Relaxed structures from a DFT study of N on S's site beside N on S's site in the same plane in free-standing monolayer 2H-MoS2

They can include metastable forms and reference structures, such as a clean host or a free molecule. Learned potentials proposed many of the starting structures, and made any amorphous part.

A slab (Mo36N2S70, charge +2), relaxed in HSE06:
108
Lattice="18.902 0 0 -9.451 16.3696 0 0 0 19" pbc="T T F"
S 0.007 1.805 7.802
S -1.583 4.559 7.803
S 3.182 1.805 8.027
S 15.73 1.806 8.015
S 1.599 4.559 7.996
S 0.005 7.308 8.03
S 6.316 1.817 8.082
S 9.447 1.818 8.091
S 12.582 1.806 8.073
S 4.736 4.549 8.067
S 11.012 4.541 8.093
S 14.161 4.538 8.062
S 7.876 4.55 8.093
S -3.154 7.289 8.063
S 3.157 7.281 8.068
S 6.305 7.277 8.094
S 9.45 7.276 8.1
S 12.599 7.272 8.091
S -4.726 10.014 8.089
S -1.573 10.03 8.07
S 1.582 10.017 8.083
S 4.729 10.001 8.094
S 7.877 10.002 8.1
S 11.023 10.001 8.097
S -6.291 12.724 8.088
S -3.141 12.737 8.082
S 0.006 12.74 8.086
S 3.148 12.728 8.092
S 6.289 12.721 8.093
S 9.448 12.731 8.091
S -7.865 15.448 8.062
S -4.701 15.448 8.068
S 4.705 15.449 8.073
S -1.565 15.46 8.086
S 1.569 15.456 8.088
S 7.861 15.45 8.062
Mo -1.51 2.765 9.443
Mo 1.514 2.696 9.495
Mo -0.057 5.417 9.498
Mo 3.162 0.001 9.595
Mo 6.305 -0.001 9.629
Mo 9.452 0 9.64
Mo 15.745 0.016 9.594
Mo -0.005 0.098 9.555
Mo 4.717 2.722 9.605
Mo 7.874 2.731 9.64
Mo 11.027 2.723 9.637
Mo 14.187 2.713 9.594
Mo -3.069 5.403 9.555
Mo 3.138 5.447 9.593
Mo 12.602 5.439 9.627
Mo 6.293 5.454 9.637
Mo 9.448 5.456 9.646
Mo -4.712 8.186 9.624
Mo -1.569 8.194 9.597
Mo 1.566 8.18 9.607
Mo 4.72 8.178 9.637
Mo 7.876 8.184 9.65
Mo 11.031 8.181 9.646
Mo -6.301 10.912 9.64
Mo -3.146 10.919 9.631
Mo 0.002 10.917 9.63
Mo 3.153 10.91 9.641
Mo 6.3 10.909 9.646
Mo 9.451 10.918 9.646
Mo -4.718 13.642 9.63
Mo -1.57 13.643 9.637
Mo 1.577 13.641 9.641
Mo 4.722 13.643 9.637
Mo -7.866 13.65 9.623
Mo 7.861 13.65 9.627
Mo 3.148 16.367 9.63
N -0.004 1.842 10.389
N -1.555 4.536 10.388
S 3.086 1.83 11.111
S 15.843 1.871 11.09
S 1.504 4.503 11.078
S 14.226 4.529 11.124
S -3.114 7.239 11.123
S -0.022 7.214 11.112
S -7.888 15.508 11.12
S 7.885 15.511 11.123
S 6.284 1.819 11.173
S 9.45 1.818 11.19
S 12.62 1.817 11.171
S 4.695 4.538 11.163
S 7.866 4.546 11.192
S 11.029 4.538 11.185
S 3.128 7.25 11.164
S 6.291 7.269 11.191
S 9.454 7.273 11.198
S 12.621 7.263 11.179
S -4.715 10.004 11.179
S -1.57 9.999 11.17
S 1.568 9.989 11.174
S 4.721 9.994 11.193
S 7.876 10.006 11.198
S 11.029 10.005 11.195
S -6.294 12.74 11.178
S -3.144 12.735 11.184
S 0.001 12.731 11.187
S 3.15 12.731 11.191
S 6.295 12.738 11.185
S 9.451 12.755 11.178
S -4.727 15.467 11.169
S -1.575 15.461 11.186
S 1.578 15.461 11.189
S 4.734 15.477 11.171

A slab (Mo36N2S70, charge -1, net moment 1 μB), relaxed in r2SCAN+rVV10:
108
Lattice="19.0338 0 0 -9.5169 16.4837 0 0 0 19" pbc="T T F"
S 0.006 1.828 7.793
S -1.586 4.585 7.792
S 3.187 1.831 8.011
S 15.863 1.831 8.014
S 1.591 4.581 7.989
S 14.275 4.577 8.034
S -3.175 7.325 8.03
S 0.007 7.338 8.011
S -7.933 15.566 8.03
S 7.931 15.568 8.036
S 6.351 1.833 8.075
S 9.517 1.833 8.091
S 12.683 1.827 8.068
S 4.761 4.583 8.067
S 7.932 4.58 8.096
S 11.104 4.578 8.088
S 3.178 7.326 8.068
S 6.346 7.326 8.097
S 9.515 7.324 8.1
S 12.684 7.325 8.075
S -4.76 10.073 8.075
S -1.584 10.085 8.058
S 1.591 10.077 8.075
S 4.761 10.073 8.096
S 7.929 10.071 8.101
S 11.102 10.072 8.092
S -6.345 12.819 8.075
S -3.169 12.822 8.079
S 0.004 12.824 8.085
S 3.174 12.819 8.092
S 6.346 12.821 8.088
S 9.514 12.816 8.075
S -4.747 15.563 8.058
S -1.581 15.568 8.084
S 1.585 15.566 8.088
S 4.753 15.564 8.068
Mo -0.004 0.117 9.52
Mo 1.499 2.705 9.49
Mo -1.498 2.798 9.465
Mo -3.073 5.432 9.519
Mo -0.08 5.441 9.491
Mo 3.164 0.011 9.583
Mo 6.339 0.001 9.629
Mo 9.518 0.001 9.644
Mo 12.698 0.004 9.632
Mo 15.875 0.018 9.592
Mo 4.74 2.748 9.607
Mo 7.926 2.745 9.645
Mo 11.114 2.746 9.639
Mo 14.299 2.749 9.591
Mo 3.143 5.477 9.597
Mo 6.334 5.49 9.644
Mo 12.713 5.491 9.621
Mo -4.749 8.228 9.613
Mo -1.58 8.228 9.583
Mo 1.578 8.224 9.607
Mo 4.75 8.234 9.644
Mo 11.109 8.239 9.646
Mo -6.34 10.991 9.638
Mo -3.169 10.983 9.627
Mo -0.001 10.983 9.629
Mo 3.169 10.985 9.645
Mo 9.518 10.995 9.647
Mo -7.938 13.75 9.614
Mo -4.762 13.742 9.627
Mo -1.586 13.736 9.638
Mo 1.588 13.736 9.644
Mo 4.764 13.746 9.64
Mo 7.941 13.757 9.622
Mo 9.523 5.491 9.652
Mo 7.929 8.24 9.657
Mo 6.345 10.995 9.653
N -0.034 1.878 10.489
N -1.564 4.526 10.488
S 3.08 1.85 11.118
S 15.965 1.891 11.106
S 1.467 4.51 11.096
S 14.372 4.571 11.137
S -3.128 7.248 11.125
S -0.03 7.237 11.119
S -7.975 15.644 11.125
S 7.973 15.654 11.138
S 6.314 1.833 11.183
S 9.522 1.833 11.198
S 12.728 1.842 11.177
S 4.712 4.564 11.172
S 7.924 4.574 11.202
S 11.135 4.577 11.194
S 3.137 7.293 11.172
S 6.331 7.318 11.205
S 9.525 7.323 11.208
S 12.718 7.314 11.184
S -1.585 10.04 11.169
S 1.572 10.045 11.184
S -4.745 10.055 11.183
S 4.752 10.068 11.203
S 7.933 10.08 11.208
S 11.112 10.077 11.199
S -6.354 12.84 11.183
S -3.178 12.817 11.185
S -0.002 12.812 11.193
S 3.177 12.823 11.198
S 6.36 12.848 11.195
S 9.522 12.85 11.184
S -4.786 15.585 11.169
S -1.595 15.569 11.192
S 1.596 15.573 11.196
S 4.788 15.595 11.177

A slab (Mo36N2S70, charge -1, net moment 1 μB), relaxed in HSE06:
108
Lattice="18.902 0 0 -9.451 16.3696 0 0 0 19" pbc="T T F"
S 0.005 1.816 7.806
S -1.574 4.552 7.806
S 3.165 1.818 8.014
S 15.752 1.819 8.022
S 1.578 4.549 7.992
S 14.177 4.545 8.038
S -3.153 7.273 8.034
S 0.006 7.289 8.014
S -7.879 15.459 8.034
S 7.875 15.462 8.039
S 6.306 1.821 8.077
S 9.451 1.821 8.094
S 12.594 1.814 8.071
S 7.877 4.549 8.099
S 11.028 4.548 8.091
S 4.728 4.552 8.069
S 3.156 7.275 8.069
S 6.302 7.276 8.099
S 9.449 7.274 8.103
S 12.596 7.275 8.078
S -4.727 10.003 8.077
S -1.573 10.015 8.061
S 1.58 10.007 8.078
S 4.728 10.004 8.099
S 7.874 10.002 8.103
S 11.024 10.002 8.095
S -6.302 12.73 8.077
S -3.148 12.733 8.081
S 0.003 12.735 8.087
S 3.152 12.73 8.094
S 6.302 12.733 8.091
S 9.448 12.727 8.078
S -4.714 15.456 8.06
S -1.57 15.461 8.087
S 1.573 15.459 8.091
S 4.718 15.456 8.071
Mo -0.005 0.115 9.518
Mo 1.491 2.686 9.487
Mo -1.488 2.779 9.468
Mo -3.054 5.394 9.516
Mo -0.078 5.405 9.488
Mo 3.143 0.012 9.578
Mo 6.295 0.002 9.623
Mo 9.452 0.001 9.639
Mo 12.609 0.004 9.627
Mo 15.763 0.016 9.588
Mo 4.707 2.731 9.601
Mo 7.871 2.728 9.639
Mo 11.036 2.728 9.634
Mo 14.197 2.73 9.588
Mo 3.122 5.44 9.591
Mo 6.29 5.453 9.638
Mo 9.457 5.454 9.646
Mo 12.626 5.455 9.616
Mo -4.718 8.17 9.609
Mo -1.57 8.172 9.579
Mo 1.568 8.167 9.601
Mo 4.717 8.178 9.638
Mo 11.032 8.182 9.641
Mo -6.297 10.915 9.632
Mo -3.148 10.907 9.622
Mo -0.002 10.907 9.624
Mo 3.147 10.909 9.639
Mo 6.302 10.919 9.647
Mo 9.452 10.919 9.641
Mo -4.729 13.646 9.621
Mo -1.575 13.641 9.633
Mo 1.577 13.641 9.639
Mo 4.73 13.65 9.634
Mo -7.884 13.654 9.608
Mo 7.887 13.662 9.617
Mo 7.875 8.184 9.651
N -0.035 1.867 10.483
N -1.553 4.494 10.482
S 3.06 1.837 11.106
S 15.846 1.873 11.094
S 1.459 4.48 11.084
S 14.271 4.539 11.126
S -3.107 7.199 11.112
S -0.028 7.189 11.106
S -7.919 15.535 11.112
S 7.917 15.546 11.126
S 6.27 1.821 11.169
S 9.455 1.822 11.184
S 12.637 1.829 11.164
S 4.68 4.534 11.158
S 7.869 4.544 11.188
S 11.057 4.547 11.18
S 3.116 7.242 11.158
S 6.288 7.268 11.191
S 9.458 7.273 11.194
S 12.629 7.264 11.171
S -4.713 9.985 11.169
S -1.574 9.971 11.155
S 1.562 9.975 11.169
S 4.719 9.999 11.188
S 7.878 10.011 11.194
S 11.034 10.008 11.185
S -3.157 12.728 11.171
S -0.003 12.723 11.179
S 3.155 12.733 11.184
S -6.31 12.751 11.168
S 6.316 12.759 11.18
S 9.456 12.761 11.171
S -4.753 15.477 11.155
S -1.584 15.462 11.178
S 1.584 15.465 11.182
S 4.752 15.486 11.165

A slab (Mo36N2S70, charge -2), relaxed in r2SCAN+rVV10:
108
Lattice="19.0338 0 0 -9.5169 16.4837 0 0 0 19" pbc="T T F"
S 0.001 1.833 7.786
S -1.585 4.579 7.786
S 3.175 1.837 8.025
S 15.865 1.833 7.989
S 1.589 4.581 7.999
S 14.275 4.588 8.029
S -3.174 7.317 8.035
S 0.007 7.324 8.026
S -7.941 15.57 8.036
S 7.941 15.563 8.031
S 6.346 1.833 8.085
S 9.518 1.831 8.098
S 12.69 1.83 8.066
S 4.761 4.584 8.076
S 7.931 4.578 8.105
S 11.103 4.577 8.089
S 3.179 7.325 8.076
S 6.345 7.325 8.108
S 9.514 7.323 8.108
S 12.683 7.328 8.08
S -4.757 10.072 8.082
S -1.584 10.077 8.07
S 1.589 10.073 8.085
S 4.759 10.073 8.105
S 7.928 10.07 8.109
S 11.103 10.072 8.099
S -6.345 12.821 8.082
S -3.17 12.821 8.089
S 0.003 12.822 8.094
S 3.174 12.82 8.098
S 6.345 12.82 8.09
S 9.516 12.812 8.08
S -4.753 15.567 8.069
S -1.583 15.568 8.094
S 1.587 15.567 8.093
S 4.759 15.568 8.066
Mo -1.508 2.793 9.429
Mo -0.012 0.132 9.523
Mo 1.476 2.699 9.505
Mo -3.065 5.419 9.521
Mo -0.098 5.423 9.506
Mo 3.156 0.014 9.593
Mo 6.336 0.001 9.639
Mo 12.704 0.007 9.632
Mo 15.887 0.026 9.583
Mo 11.119 2.746 9.641
Mo 4.738 2.752 9.618
Mo 14.311 2.754 9.582
Mo 3.152 5.482 9.609
Mo 12.709 5.494 9.622
Mo -4.751 8.225 9.62
Mo -1.582 8.219 9.594
Mo 1.581 8.221 9.618
Mo -6.339 10.992 9.645
Mo -3.168 10.981 9.636
Mo -0.002 10.98 9.639
Mo -4.763 13.743 9.636
Mo -1.586 13.735 9.647
Mo 11.093 13.749 9.62
Mo 4.767 13.75 9.642
Mo 7.942 13.751 9.623
Mo 9.52 0 9.65
Mo 7.927 2.743 9.653
Mo 6.334 5.488 9.654
Mo 9.524 5.488 9.658
Mo 4.749 8.235 9.654
Mo 7.929 8.239 9.665
Mo 11.109 8.239 9.653
Mo 3.168 10.986 9.653
Mo 6.344 10.997 9.659
Mo 9.519 10.994 9.653
Mo 1.589 13.738 9.65
N -0.035 1.879 10.516
N -1.564 4.525 10.515
S 3.072 1.854 11.131
S 15.988 1.904 11.109
S 1.467 4.509 11.105
S 14.376 4.574 11.134
S -3.132 7.235 11.136
S -0.03 7.227 11.132
S -7.988 15.647 11.136
S 7.979 15.655 11.135
S 6.312 1.833 11.193
S 9.528 1.833 11.202
S 12.746 1.848 11.173
S 4.713 4.565 11.185
S 7.926 4.572 11.21
S 11.139 4.575 11.198
S 3.139 7.293 11.185
S 6.332 7.318 11.214
S 9.526 7.322 11.214
S 12.717 7.312 11.188
S -1.586 10.034 11.177
S 1.572 10.043 11.193
S -4.745 10.051 11.19
S 4.751 10.071 11.21
S 7.932 10.082 11.214
S 11.112 10.077 11.205
S -6.356 12.842 11.19
S -3.179 12.816 11.193
S -0.001 12.812 11.2
S 3.18 12.828 11.202
S 9.519 12.85 11.188
S 6.36 12.852 11.198
S -4.792 15.587 11.177
S -1.594 15.57 11.2
S 1.603 15.577 11.198
S 4.802 15.607 11.174

A slab (Mo36N2S70, charge -2), relaxed in HSE06:
108
Lattice="18.902 0 0 -9.451 16.3696 0 0 0 19" pbc="T T F"
S 0 1.82 7.8
S -1.574 4.546 7.8
S 3.151 1.824 8.031
S 15.755 1.821 7.995
S 1.575 4.547 8.005
S 14.176 4.556 8.034
S -3.152 7.265 8.041
S 0.005 7.273 8.031
S -7.886 15.463 8.041
S 7.885 15.455 8.035
S 6.301 1.821 8.089
S 9.452 1.819 8.101
S 12.602 1.818 8.071
S 7.876 4.547 8.107
S 11.026 4.547 8.093
S 4.727 4.553 8.078
S 3.156 7.274 8.078
S 6.301 7.275 8.109
S 9.448 7.273 8.11
S 12.594 7.278 8.083
S -4.725 10.002 8.086
S -1.574 10.008 8.074
S 1.577 10.003 8.089
S 4.726 10.004 8.107
S 7.872 10.001 8.11
S 11.026 10.003 8.102
S -6.302 12.733 8.086
S -3.148 12.733 8.093
S 0.002 12.733 8.098
S 3.151 12.732 8.101
S 6.301 12.732 8.093
S 9.45 12.723 8.084
S -4.721 15.459 8.074
S -1.573 15.461 8.098
S 1.575 15.46 8.097
S 4.726 15.461 8.071
Mo -1.499 2.773 9.43
Mo -0.013 0.127 9.521
Mo 1.466 2.679 9.505
Mo -3.047 5.382 9.52
Mo -0.098 5.387 9.505
Mo 3.134 0.013 9.591
Mo 6.292 0.002 9.635
Mo 9.454 0.001 9.646
Mo 12.616 0.008 9.628
Mo 15.776 0.025 9.58
Mo 4.705 2.735 9.613
Mo 7.871 2.726 9.647
Mo 11.042 2.728 9.637
Mo 14.211 2.736 9.579
Mo 3.131 5.445 9.604
Mo 6.291 5.452 9.647
Mo 12.62 5.459 9.618
Mo -1.572 8.164 9.591
Mo 1.571 8.164 9.613
Mo 4.717 8.179 9.647
Mo 11.031 8.183 9.647
Mo 14.182 8.168 9.616
Mo -6.296 10.915 9.64
Mo -3.147 10.905 9.632
Mo -0.002 10.904 9.635
Mo 3.146 10.91 9.647
Mo 9.452 10.917 9.647
Mo -4.731 13.648 9.632
Mo -1.576 13.641 9.643
Mo 1.577 13.643 9.646
Mo 4.733 13.655 9.637
Mo 7.887 13.655 9.618
Mo 11.014 13.654 9.616
Mo 9.457 5.452 9.652
Mo 7.874 8.183 9.659
Mo 6.3 10.921 9.652
N -0.035 1.864 10.51
N -1.554 4.495 10.51
S 3.051 1.842 11.12
S 15.875 1.89 11.1
S 1.459 4.48 11.095
S 14.274 4.544 11.124
S -3.111 7.186 11.124
S -0.03 7.179 11.12
S -7.934 15.538 11.125
S 7.922 15.546 11.124
S 6.268 1.822 11.179
S 9.461 1.822 11.189
S 12.656 1.836 11.161
S 4.681 4.536 11.17
S 7.871 4.542 11.196
S 11.061 4.545 11.184
S 3.119 7.243 11.17
S 6.288 7.268 11.199
S 9.458 7.272 11.2
S 12.627 7.262 11.175
S -4.714 9.982 11.177
S -1.575 9.965 11.165
S 1.562 9.973 11.179
S 4.718 10.002 11.196
S 7.876 10.012 11.2
S 11.034 10.008 11.192
S -3.157 12.728 11.181
S -0.001 12.723 11.187
S 3.158 12.739 11.189
S -6.314 12.753 11.177
S 6.316 12.762 11.185
S 9.453 12.76 11.176
S -4.759 15.479 11.165
S -1.583 15.463 11.187
S 1.592 15.469 11.186
S 4.768 15.499 11.161

A slab (Mo36N2S70, charge +2), relaxed in rev-vdW-DF2:
108
Lattice="19.0201 0 0 -9.5101 16.4719 0 0 0 19" pbc="T T F"
S 0.009 1.815 7.781
S -1.592 4.589 7.78
S 3.199 1.82 8.012
S 15.831 1.819 7.995
S 1.604 4.587 7.984
S 14.25 4.569 8.034
S -3.177 7.335 8.036
S 0.006 7.351 8.014
S -7.916 15.543 8.038
S 7.913 15.547 8.037
S 6.356 1.829 8.064
S 9.506 1.83 8.072
S 12.661 1.819 8.053
S 4.764 4.579 8.051
S 7.924 4.58 8.074
S 11.082 4.572 8.074
S 3.177 7.326 8.052
S 6.343 7.323 8.076
S 9.507 7.321 8.08
S 12.672 7.321 8.07
S -4.758 10.076 8.069
S -1.585 10.091 8.051
S 1.592 10.082 8.065
S 4.759 10.063 8.075
S 7.924 10.063 8.08
S 11.09 10.064 8.076
S -6.332 12.804 8.069
S -3.162 12.817 8.062
S 0.005 12.82 8.067
S 3.168 12.808 8.073
S 6.33 12.802 8.074
S 9.506 12.806 8.071
S -4.734 15.545 8.05
S 4.737 15.546 8.053
S -1.575 15.557 8.066
S 1.579 15.553 8.068
Mo -1.52 2.783 9.45
Mo -0.003 0.09 9.548
Mo 1.521 2.711 9.503
Mo -3.096 5.444 9.544
Mo -0.063 5.45 9.506
Mo 3.176 0.001 9.596
Mo 9.512 0.001 9.641
Mo 12.679 -0.001 9.63
Mo 15.846 0.016 9.591
Mo 4.751 2.74 9.608
Mo 11.097 2.743 9.636
Mo 14.277 2.734 9.591
Mo 7.924 2.75 9.642
Mo 3.158 5.482 9.599
Mo 6.332 5.489 9.64
Mo 9.506 5.491 9.647
Mo 12.686 5.476 9.624
Mo -4.747 8.234 9.621
Mo -1.581 8.242 9.596
Mo 1.578 8.236 9.609
Mo 4.749 8.23 9.64
Mo 11.096 8.233 9.646
Mo -3.167 10.987 9.631
Mo -0.001 10.984 9.63
Mo 3.175 10.978 9.642
Mo 6.339 10.978 9.647
Mo 9.509 10.985 9.647
Mo 12.678 10.98 9.64
Mo -7.92 13.732 9.622
Mo -4.749 13.727 9.631
Mo -1.582 13.729 9.637
Mo 1.587 13.728 9.642
Mo 4.754 13.73 9.637
Mo 7.913 13.736 9.626
Mo -3.167 16.47 9.63
Mo 7.925 8.235 9.651
N -0.007 1.857 10.408
N -1.566 4.556 10.408
S 3.106 1.843 11.131
S 15.941 1.884 11.106
S 1.512 4.532 11.105
S 14.322 4.562 11.142
S -3.138 7.276 11.14
S -0.022 7.261 11.13
S -7.946 15.605 11.14
S 7.941 15.611 11.143
S 6.325 1.83 11.195
S 9.511 1.83 11.211
S 12.701 1.832 11.19
S 4.726 4.567 11.188
S 7.917 4.576 11.215
S 11.102 4.569 11.203
S 3.148 7.298 11.188
S 6.331 7.316 11.214
S 9.512 7.318 11.219
S 12.696 7.31 11.196
S -4.745 10.064 11.197
S -1.583 10.059 11.189
S 1.578 10.055 11.195
S 4.752 10.058 11.215
S 7.924 10.068 11.22
S 11.097 10.067 11.215
S -6.336 12.82 11.198
S -3.165 12.814 11.205
S 0.001 12.811 11.207
S 3.17 12.812 11.211
S 6.336 12.82 11.205
S 9.509 12.831 11.198
S -4.76 15.563 11.189
S -1.585 15.558 11.207
S 1.59 15.56 11.209
S 4.767 15.575 11.19

A slab (Mo36N2S70, charge +1, net moment 1 μB), relaxed in rev-vdW-DF2:
108
Lattice="19.0201 0 0 -9.5101 16.4719 0 0 0 19" pbc="T T F"
S 0.01 1.819 7.785
S -1.589 4.589 7.784
S 3.198 1.822 8.001
S 15.838 1.822 8.006
S 1.599 4.584 7.979
S 14.255 4.569 8.028
S -3.175 7.333 8.024
S 0.008 7.35 8.002
S -1.583 10.088 8.042
S -7.918 15.547 8.026
S -4.736 15.548 8.042
S 7.915 15.551 8.03
S 6.353 1.83 8.06
S 9.507 1.832 8.071
S 12.663 1.821 8.052
S 4.762 4.579 8.052
S 7.925 4.58 8.076
S 11.087 4.574 8.071
S 3.177 7.325 8.052
S 6.343 7.322 8.076
S 9.507 7.321 8.079
S 12.673 7.32 8.062
S -4.758 10.073 8.06
S 1.592 10.078 8.059
S 4.759 10.064 8.075
S 7.924 10.064 8.079
S 11.091 10.064 8.073
S -6.336 12.806 8.061
S -3.164 12.815 8.059
S 0.005 12.818 8.064
S 3.17 12.808 8.071
S 6.335 12.806 8.072
S 9.506 12.807 8.062
S 4.739 15.546 8.053
S -1.577 15.557 8.064
S 1.58 15.554 8.067
Mo -0.001 0.094 9.533
Mo 1.522 2.71 9.494
Mo -1.508 2.789 9.47
Mo -3.09 5.443 9.53
Mo -0.063 5.453 9.495
Mo 3.174 0.004 9.585
Mo 6.34 0 9.625
Mo 9.511 0.001 9.639
Mo 12.68 0 9.628
Mo 15.849 0.013 9.592
Mo 4.746 2.742 9.605
Mo 7.922 2.748 9.64
Mo 11.098 2.744 9.635
Mo 14.276 2.738 9.591
Mo 3.147 5.477 9.595
Mo 6.331 5.489 9.639
Mo 9.511 5.491 9.646
Mo 12.694 5.482 9.62
Mo -4.747 8.231 9.612
Mo -1.579 8.237 9.585
Mo 1.577 8.23 9.604
Mo 4.749 8.23 9.639
Mo 7.924 8.235 9.65
Mo 11.099 8.233 9.641
Mo -6.34 10.981 9.634
Mo -3.167 10.982 9.624
Mo 0 10.982 9.625
Mo 3.171 10.978 9.639
Mo 6.341 10.982 9.646
Mo 9.51 10.986 9.642
Mo -7.925 13.736 9.613
Mo -4.753 13.729 9.624
Mo -1.583 13.728 9.633
Mo 1.586 13.726 9.639
Mo 4.756 13.73 9.635
Mo 7.924 13.743 9.621
N -0.018 1.865 10.434
N -1.565 4.544 10.432
S 3.1 1.842 11.127
S 15.934 1.879 11.104
S 1.492 4.522 11.104
S 14.335 4.564 11.144
S -3.133 7.269 11.133
S -0.025 7.256 11.126
S -7.951 15.614 11.133
S 7.95 15.622 11.145
S 6.32 1.83 11.192
S 9.511 1.831 11.207
S 12.702 1.833 11.188
S 4.719 4.564 11.182
S 7.918 4.575 11.211
S 11.112 4.573 11.202
S 3.142 7.296 11.182
S 6.33 7.315 11.213
S 9.515 7.32 11.216
S 12.702 7.311 11.192
S 1.575 10.049 11.192
S -4.745 10.058 11.191
S -1.583 10.05 11.181
S 4.751 10.06 11.211
S 7.927 10.071 11.216
S 11.1 10.069 11.208
S -6.342 12.824 11.191
S -3.171 12.811 11.196
S -0.001 12.807 11.201
S 3.171 12.811 11.207
S 6.345 12.827 11.202
S 9.513 12.835 11.193
S -4.768 15.567 11.182
S -1.589 15.557 11.201
S 1.589 15.559 11.205
S 4.769 15.574 11.188

A slab (Mo36N2S70), relaxed in rev-vdW-DF2:
108
Lattice="19.0201 0 0 -9.5101 16.4719 0 0 0 19" pbc="T T F"
S 0.011 1.823 7.786
S -1.586 4.588 7.785
S 3.196 1.826 7.992
S 15.844 1.826 8.022
S 1.594 4.581 7.973
S 14.261 4.568 8.027
S -3.173 7.328 8.016
S 0.009 7.347 7.991
S -1.582 10.085 8.036
S -4.737 15.55 8.036
S -7.92 15.55 8.017
S 7.917 15.558 8.029
S 6.351 1.831 8.055
S 9.508 1.833 8.073
S 12.665 1.822 8.056
S 4.761 4.58 8.051
S 7.927 4.579 8.078
S 11.094 4.576 8.073
S 3.177 7.324 8.051
S 6.342 7.322 8.077
S 9.507 7.32 8.081
S 12.674 7.318 8.057
S -4.758 10.069 8.055
S 1.592 10.076 8.055
S 4.759 10.066 8.077
S 7.923 10.064 8.081
S 11.091 10.064 8.073
S -6.339 12.807 8.055
S -3.166 12.814 8.057
S 0.005 12.817 8.064
S 3.172 12.809 8.074
S 6.34 12.81 8.073
S 9.505 12.808 8.058
S 4.74 15.548 8.056
S -1.578 15.558 8.064
S 1.581 15.554 8.07
Mo 0.003 0.106 9.523
Mo 1.519 2.707 9.485
Mo -1.495 2.798 9.494
Mo -3.077 5.439 9.521
Mo -0.066 5.454 9.484
Mo 3.171 0.009 9.576
Mo 6.337 0.001 9.622
Mo 9.51 0.001 9.639
Mo 12.681 0 9.631
Mo 15.85 0.01 9.598
Mo 4.741 2.744 9.6
Mo 7.921 2.746 9.639
Mo 11.099 2.745 9.637
Mo 14.275 2.741 9.597
Mo 3.138 5.472 9.589
Mo 6.33 5.488 9.638
Mo 9.514 5.49 9.647
Mo 12.704 5.486 9.62
Mo -4.748 8.227 9.607
Mo -1.577 8.232 9.575
Mo 1.577 8.226 9.599
Mo 4.748 8.229 9.638
Mo 11.101 8.233 9.64
Mo -6.337 10.982 9.63
Mo -3.167 10.978 9.619
Mo -0.001 10.979 9.621
Mo 3.168 10.977 9.639
Mo 6.341 10.985 9.647
Mo 9.51 10.988 9.64
Mo -7.93 13.737 9.607
Mo -4.756 13.731 9.619
Mo -1.584 13.727 9.631
Mo 1.586 13.726 9.639
Mo 4.757 13.73 9.638
Mo 7.933 13.75 9.62
Mo 7.924 8.235 9.651
N -0.031 1.872 10.466
N -1.565 4.529 10.464
S 3.092 1.845 11.123
S 15.93 1.876 11.108
S 1.472 4.511 11.102
S 14.351 4.566 11.149
S -0.026 7.247 11.123
S -3.128 7.259 11.126
S -7.956 15.624 11.126
S 7.959 15.637 11.149
S 6.313 1.83 11.189
S 9.509 1.832 11.207
S 12.701 1.835 11.191
S 4.712 4.561 11.176
S 7.917 4.574 11.21
S 11.121 4.576 11.202
S 3.136 7.291 11.176
S 6.328 7.314 11.212
S 9.517 7.32 11.215
S 12.707 7.312 11.191
S -1.583 10.041 11.174
S 1.572 10.043 11.189
S -4.743 10.052 11.187
S 4.749 10.06 11.21
S 7.928 10.072 11.215
S 11.103 10.07 11.205
S -6.346 12.828 11.187
S -3.175 12.809 11.19
S -0.004 12.803 11.199
S 3.171 12.81 11.207
S 6.354 12.833 11.203
S 9.516 12.839 11.192
S -4.776 15.571 11.175
S -1.594 15.558 11.199
S 1.587 15.558 11.205
S 4.769 15.572 11.191
